Relaxed surfaces of TlHoTe2 (R-3m)

Miller indices refer to the conventional cell with roughly a = 4.4 Å, c = 24.1 Å. A slab's termination, or an adsorbate's site, needn't be the most stable one. Unless it was free, the lattice is the bulk crystal's, which may come from another functional.

A (0001) slab (6 Ho, 12 Te and 6 Tl atoms), relaxed in r2SCAN+rVV10 with the first 10 atoms held:
24
Lattice="4.3827 0 0 0 7.591 0 0 0 39.6162" pbc="T T F"
Tl 0 2.53 15.762
Tl 2.191 6.326 15.762
Te 2.191 1.265 18.076
Te 0 5.061 18.076
Ho 0 0 19.808
Ho 2.191 3.796 19.808
Te 0 2.53 21.54
Te 2.191 6.326 21.54
Tl 2.191 1.265 23.854
Tl 0 5.061 23.854
Tl 0 0.057 8.051
Te 0 2.563 9.979
Te 2.191 6.3 9.971
Ho 2.191 1.277 11.68
Ho 0 5.047 11.744
Te 0 7.586 13.436
Te 2.191 3.798 13.456
Te 0 0.005 26.18
Te 2.191 3.793 26.16
Ho 0 2.544 27.872
Ho 2.191 6.314 27.937
Te 2.191 1.291 29.645
Te 0 5.028 29.637
Tl 0 7.534 31.565
